Relaxed structures: Sr5Cu2O8

In Sr5Cu2O8, one Sr atom in 15 (site 2 of 2) was replaced by Ca, Ba or Pb. All runs used one cell of 45 atoms, in which the atoms and the lattice relaxed.

Sr5Cu2O8 (I4/mmm), relaxed in HSE06:
{"group": "I4/mmm", "cell": {"a": 8.07, "c": 6.509}, "sites": [["Cu", "4d", 0, 0.5, 0.25], ["O", "16n", 0, 0.2701, 0.2355], ["Sr", "2a", 0, 0, 0], ["Sr", "8h", 0.2236, 0.2236, 0.5]]}

Sr5Cu2O8 (I4/mmm), relaxed in r2SCAN+rVV10+SOC:
{"group": "I4/mmm", "cell": {"a": 8.036, "c": 6.487}, "sites": [["Cu", "4d", 0, 0.5, 0.25], ["O", "16n", 0, 0.2685, 0.2341], ["Sr", "2a", 0, 0, 0], ["Sr", "8h", 0.2239, 0.2239, 0.5]]}

Ca substituting for Sr (site 2 of 2) in Sr5Cu2O8 (I4/mmm), 1 in 15, relaxed in HSE06:
{"group": "Fmm2", "cell": {"a": 11.368, "b": 19.438, "c": 11.41}, "sites": [["Ca", "4a", 0, 0, 0.2782], ["Cu", "8b", 0.25, 0.25, 0.2508], ["Cu", "16e", 0.2481, 0.0822, 0.2492], ["O", "16e", 0.1306, 0.0846, 0.3621], ["O", "16e", 0.1332, 0.0772, 0.1346], ["O", "16e", 0.1349, 0.2456, 0.6359], ["O", "16e", 0.1351, 0.2439, 0.366], ["O", "16e", 0.1358, 0.0885, 0.6348], ["O", "16e", 0.1368, 0.079, 0.8645], ["Sr", "4a", 0, 0, 0.005], ["Sr", "4a", 0, 0, 0.7257], ["Sr", "8c", 0, 0.1649, 0.5], ["Sr", "8c", 0, 0.1651, 0.2243], ["Sr", "8c", 0, 0.1674, 0.7764], ["Sr", "8d", 0.2226, 0, 0.4982], ["Sr", "16e", 0.223, 0.1667, 0.0008]]}

Ca substituting for Sr (site 2 of 2) in Sr5Cu2O8 (I4/mmm), 1 in 15, relaxed in PBEsol:
{"group": "Fmm2", "cell": {"a": 11.292, "b": 19.33, "c": 11.332}, "sites": [["Ca", "4a", 0, 0, 0.7227], ["Cu", "8b", 0.25, 0.25, 0.2493], ["Cu", "16e", 0.2482, 0.0821, 0.7507], ["O", "16e", 0.1293, 0.0849, 0.6367], ["O", "16e", 0.132, 0.0768, 0.8664], ["O", "16e", 0.1337, 0.2452, 0.3655], ["O", "16e", 0.1339, 0.2436, 0.6328], ["O", "16e", 0.1345, 0.0888, 0.3663], ["O", "16e", 0.1355, 0.0785, 0.1342], ["Sr", "4a", 0, 0, 0.2747], ["Sr", "4a", 0, 0, 0.996], ["Sr", "8c", 0, 0.1651, 0.7755], ["Sr", "8c", 0, 0.1652, 0.4999], ["Sr", "8c", 0, 0.1674, 0.2236], ["Sr", "8d", 0.2225, 0, 0.5016], ["Sr", "16e", 0.2232, 0.1666, 0.9992]]}

Ca substituting for Sr (site 2 of 2) in Sr5Cu2O8 (I4/mmm), 1 in 15, relaxed in r2SCAN:
{"group": "Fmm2", "cell": {"a": 11.364, "b": 19.462, "c": 11.407}, "sites": [["Ca", "4a", 0, 0, 0.2771], ["Cu", "8b", 0.25, 0.25, 0.2507], ["Cu", "16e", 0.2481, 0.0821, 0.2494], ["O", "16e", 0.1299, 0.0848, 0.3627], ["O", "16e", 0.1325, 0.0768, 0.1343], ["O", "16e", 0.1343, 0.2452, 0.6351], ["O", "16e", 0.1345, 0.2436, 0.3665], ["O", "16e", 0.1352, 0.0888, 0.6344], ["O", "16e", 0.1362, 0.0785, 0.8652], ["Sr", "4a", 0, 0, 0.004], ["Sr", "4a", 0, 0, 0.7255], ["Sr", "8c", 0, 0.165, 0.5], ["Sr", "8c", 0, 0.1651, 0.2246], ["Sr", "8c", 0, 0.1674, 0.7762], ["Sr", "8d", 0.2227, 0, 0.4985], ["Sr", "16e", 0.2233, 0.1666, 0.0008]]}

Ca substituting for Sr (site 2 of 2) in Sr5Cu2O8 (I4/mmm), 1 in 15, relaxed in r2SCAN+rVV10+SOC:
{"group": "Fmm2", "cell": {"a": 11.319, "b": 19.368, "c": 11.363}, "sites": [["Ca", "4a", 0, 0, 0.2767], ["Cu", "8b", 0.25, 0.25, 0.2506], ["Cu", "16e", 0.2482, 0.0821, 0.2495], ["O", "16e", 0.1297, 0.085, 0.363], ["O", "16e", 0.1323, 0.0766, 0.1342], ["O", "16e", 0.1341, 0.2451, 0.6348], ["O", "16e", 0.1343, 0.2435, 0.3666], ["O", "16e", 0.135, 0.0889, 0.6342], ["O", "16e", 0.1359, 0.0784, 0.8655], ["Sr", "4a", 0, 0, 0.0034], ["Sr", "4a", 0, 0, 0.7254], ["Sr", "8c", 0, 0.1651, 0.5], ["Sr", "8c", 0, 0.1652, 0.2246], ["Sr", "8c", 0, 0.1673, 0.7762], ["Sr", "8d", 0.2228, 0, 0.4987], ["Sr", "16e", 0.2234, 0.1666, 0.0008]]}

Ba substituting for Sr (site 2 of 2) in Sr5Cu2O8 (I4/mmm), 1 in 15, relaxed in HSE06:
{"group": "Fmm2", "cell": {"a": 11.476, "b": 19.652, "c": 11.418}, "sites": [["Ba", "4a", 0, 0, 0.7204], ["Cu", "8b", 0.25, 0.25, 0.2508], ["Cu", "16e", 0.2476, 0.0847, 0.2495], ["O", "16e", 0.1334, 0.0781, 0.1346], ["O", "16e", 0.1339, 0.0878, 0.3648], ["O", "16e", 0.135, 0.2466, 0.6363], ["O", "16e", 0.1352, 0.2446, 0.3657], ["O", "16e", 0.1382, 0.0805, 0.8651], ["O", "16e", 0.14, 0.0923, 0.6329], ["Sr", "4a", 0, 0, 0.0038], ["Sr", "4a", 0, 0, 0.278], ["Sr", "8c", 0, 0.1657, 0.2236], ["Sr", "8c", 0, 0.1682, 0.7774], ["Sr", "8c", 0, 0.1693, 0.4999], ["Sr", "8d", 0.225, 0, 0.4979], ["Sr", "16e", 0.2242, 0.1669, 0.0008]]}

Ba substituting for Sr (site 2 of 2) in Sr5Cu2O8 (I4/mmm), 1 in 15, relaxed in PBEsol:
{"group": "Fmm2", "cell": {"a": 11.394, "b": 19.544, "c": 11.338}, "sites": [["Ba", "4a", 0, 0, 0.7202], ["Cu", "8b", 0.25, 0.25, 0.2506], ["Cu", "16e", 0.2478, 0.0848, 0.2497], ["O", "16e", 0.1323, 0.0778, 0.1335], ["O", "16e", 0.1327, 0.0882, 0.3662], ["O", "16e", 0.1337, 0.2461, 0.6349], ["O", "16e", 0.134, 0.2443, 0.3667], ["O", "16e", 0.1369, 0.08, 0.8666], ["O", "16e", 0.1388, 0.0927, 0.6317], ["Sr", "4a", 0, 0, 0.0027], ["Sr", "4a", 0, 0, 0.2775], ["Sr", "8c", 0, 0.1659, 0.2237], ["Sr", "8c", 0, 0.168, 0.7772], ["Sr", "8c", 0, 0.1689, 0.4999], ["Sr", "8d", 0.225, 0, 0.4982], ["Sr", "16e", 0.2241, 0.167, 0.0008]]}

Ba substituting for Sr (site 2 of 2) in Sr5Cu2O8 (I4/mmm), 1 in 15, relaxed in r2SCAN:
{"group": "Fmm2", "cell": {"a": 11.473, "b": 19.687, "c": 11.412}, "sites": [["Ba", "4a", 0, 0, 0.7196], ["Cu", "8b", 0.25, 0.25, 0.2506], ["Cu", "16e", 0.2476, 0.0848, 0.2497], ["O", "16e", 0.1329, 0.0778, 0.1341], ["O", "16e", 0.1332, 0.0881, 0.3656], ["O", "16e", 0.1344, 0.2462, 0.6355], ["O", "16e", 0.1346, 0.2443, 0.3661], ["O", "16e", 0.1376, 0.0801, 0.866], ["O", "16e", 0.1395, 0.0929, 0.6324], ["Sr", "4a", 0, 0, 0.0027], ["Sr", "4a", 0, 0, 0.2774], ["Sr", "8c", 0, 0.1658, 0.2238], ["Sr", "8c", 0, 0.1681, 0.7771], ["Sr", "8c", 0, 0.1691, 0.4999], ["Sr", "8d", 0.2253, 0, 0.4982], ["Sr", "16e", 0.2243, 0.167, 0.0008]]}

Ba substituting for Sr (site 2 of 2) in Sr5Cu2O8 (I4/mmm), 1 in 15, relaxed in r2SCAN+rVV10+SOC:
{"group": "Fmm2", "cell": {"a": 11.427, "b": 19.593, "c": 11.366}, "sites": [["Ba", "4a", 0, 0, 0.7193], ["Cu", "8b", 0.25, 0.25, 0.2505], ["Cu", "16e", 0.2476, 0.0848, 0.2498], ["O", "16e", 0.1327, 0.0777, 0.134], ["O", "16e", 0.133, 0.0883, 0.366], ["O", "16e", 0.1341, 0.2461, 0.6352], ["O", "16e", 0.1344, 0.2442, 0.3662], ["O", "16e", 0.1373, 0.0799, 0.8663], ["O", "16e", 0.1393, 0.093, 0.6323], ["Sr", "4a", 0, 0, 0.0021], ["Sr", "4a", 0, 0, 0.2772], ["Sr", "8c", 0, 0.1659, 0.2239], ["Sr", "8c", 0, 0.168, 0.7771], ["Sr", "8c", 0, 0.169, 0.4999], ["Sr", "8d", 0.2253, 0, 0.4985], ["Sr", "16e", 0.2243, 0.167, 0.0007]]}

Pb substituting for Sr (site 2 of 2) in Sr5Cu2O8 (I4/mmm), 1 in 15, relaxed in HSE06:
{"group": "Fmm2", "cell": {"a": 11.446, "b": 19.566, "c": 11.409}, "sites": [["Cu", "8b", 0.25, 0.25, 0.2506], ["Cu", "16e", 0.249, 0.0839, 0.2506], ["O", "16e", 0.1341, 0.088, 0.3647], ["O", "16e", 0.1351, 0.2451, 0.3654], ["O", "16e", 0.1351, 0.2452, 0.6356], ["O", "16e", 0.1354, 0.0788, 0.1352], ["O", "16e", 0.1359, 0.0893, 0.6353], ["O", "16e", 0.1378, 0.0802, 0.867], ["Pb", "4a", 0, 0, 0.7157], ["Sr", "4a", 0, 0, 0.2731], ["Sr", "4a", 0, 0, 0.9916], ["Sr", "8c", 0, 0.1659, 0.7773], ["Sr", "8c", 0, 0.1667, 0.2233], ["Sr", "8c", 0, 0.1682, 0.4993], ["Sr", "8d", 0.2232, 0, 0.5001], ["Sr", "16e", 0.2242, 0.1671, 0.0008]]}

Pb substituting for Sr (site 2 of 2) in Sr5Cu2O8 (I4/mmm), 1 in 15, relaxed in PBEsol:
{"group": "Fmm2", "cell": {"a": 11.37, "b": 19.463, "c": 11.329}, "sites": [["Cu", "8b", 0.25, 0.25, 0.2502], ["Cu", "16e", 0.2488, 0.084, 0.2506], ["O", "16e", 0.1328, 0.0885, 0.3663], ["O", "16e", 0.1338, 0.2448, 0.3663], ["O", "16e", 0.1339, 0.2449, 0.6341], ["O", "16e", 0.1339, 0.0784, 0.1338], ["O", "16e", 0.1354, 0.0901, 0.6342], ["O", "16e", 0.1367, 0.0796, 0.8681], ["Pb", "4a", 0, 0, 0.717], ["Sr", "4a", 0, 0, 0.274], ["Sr", "4a", 0, 0, 0.9933], ["Sr", "8c", 0, 0.1657, 0.7768], ["Sr", "8c", 0, 0.1668, 0.2233], ["Sr", "8c", 0, 0.1683, 0.499], ["Sr", "8d", 0.2227, 0, 0.5006], ["Sr", "16e", 0.2242, 0.1671, 0.0006]]}

Pb substituting for Sr (site 2 of 2) in Sr5Cu2O8 (I4/mmm), 1 in 15, relaxed in r2SCAN:
{"group": "Fmm2", "cell": {"a": 11.442, "b": 19.594, "c": 11.401}, "sites": [["Cu", "8b", 0.25, 0.25, 0.2504], ["Cu", "16e", 0.2488, 0.0839, 0.2506], ["O", "16e", 0.1334, 0.0884, 0.3656], ["O", "16e", 0.1345, 0.2448, 0.3659], ["O", "16e", 0.1345, 0.2449, 0.6349], ["O", "16e", 0.1346, 0.0784, 0.1345], ["O", "16e", 0.1358, 0.09, 0.6347], ["O", "16e", 0.1373, 0.0797, 0.8674], ["Pb", "4a", 0, 0, 0.7159], ["Sr", "4a", 0, 0, 0.2733], ["Sr", "4a", 0, 0, 0.9926], ["Sr", "8c", 0, 0.1658, 0.7769], ["Sr", "8c", 0, 0.1667, 0.2235], ["Sr", "8c", 0, 0.1681, 0.4993], ["Sr", "8d", 0.2232, 0, 0.5005], ["Sr", "16e", 0.2244, 0.1671, 0.0007]]}

Pb substituting for Sr (site 2 of 2) in Sr5Cu2O8 (I4/mmm), 1 in 15, relaxed in r2SCAN+rVV10+SOC:
{"group": "Fmm2", "cell": {"a": 11.4, "b": 19.504, "c": 11.357}, "sites": [["Cu", "8b", 0.25, 0.25, 0.2504], ["Cu", "16e", 0.2488, 0.084, 0.2507], ["O", "16e", 0.1331, 0.0885, 0.3658], ["O", "16e", 0.1343, 0.2447, 0.366], ["O", "16e", 0.1343, 0.2448, 0.6347], ["O", "16e", 0.1344, 0.0782, 0.1342], ["O", "16e", 0.1357, 0.0902, 0.6346], ["O", "16e", 0.1373, 0.0796, 0.8678], ["Pb", "4a", 0, 0, 0.7153], ["Sr", "4a", 0, 0, 0.2733], ["Sr", "4a", 0, 0, 0.9924], ["Sr", "8c", 0, 0.1657, 0.7769], ["Sr", "8c", 0, 0.1668, 0.2235], ["Sr", "8c", 0, 0.168, 0.4992], ["Sr", "8d", 0.2231, 0, 0.5006], ["Sr", "16e", 0.2245, 0.1672, 0.0007]]}
